Relaxed crystal structures

WMn3 (Cmcm), relaxed in r2SCAN:
{"group": "Cmcm", "cell": {"a": 5.8, "b": 8.952, "c": 4.349}, "sites": [["W", "4c", 0, 0.131, 0.25], ["Mn", "4c", 0, 0.6486, 0.25], ["Mn", "8g", 0.2419, 0.3933, 0.25]]}

WMn3 (Cmcm), no spin, relaxed in r2SCAN:
{"group": "Cmcm", "cell": {"a": 5.936, "b": 8.057, "c": 4.002}, "sites": [["W", "4c", 0, 0.1392, 0.25], ["Mn", "4c", 0, 0.5993, 0.25], ["Mn", "8g", 0.2569, 0.3774, 0.25]]}

Mn3B (P21/m), relaxed in r2SCAN:
{"group": "P2_1/m", "cell": {"a": 5.52, "b": 3.306, "c": 5.661, "beta": 116.43}, "sites": [["Mn", "2e", 0.1037, 0.25, 0.3951], ["Mn", "2e", 0.2788, 0.25, 0.9264], ["Mn", "2e", 0.6218, 0.25, 0.7046], ["B", "2e", 0.6817, 0.25, 0.3275]]}

Mn3B (P42/n), relaxed in r2SCAN:
{"group": "P4_2/n", "origin": 2, "cell": {"a": 8.671, "c": 4.375}, "sites": [["Mn", "8g", 0.17, 0.6329, 0.7188], ["Mn", "8g", 0.1103, 0.2946, 0.5167], ["Mn", "8g", 0.0816, 0.536, 0.227], ["B", "8g", 0.0416, 0.3048, 0.0373]]}
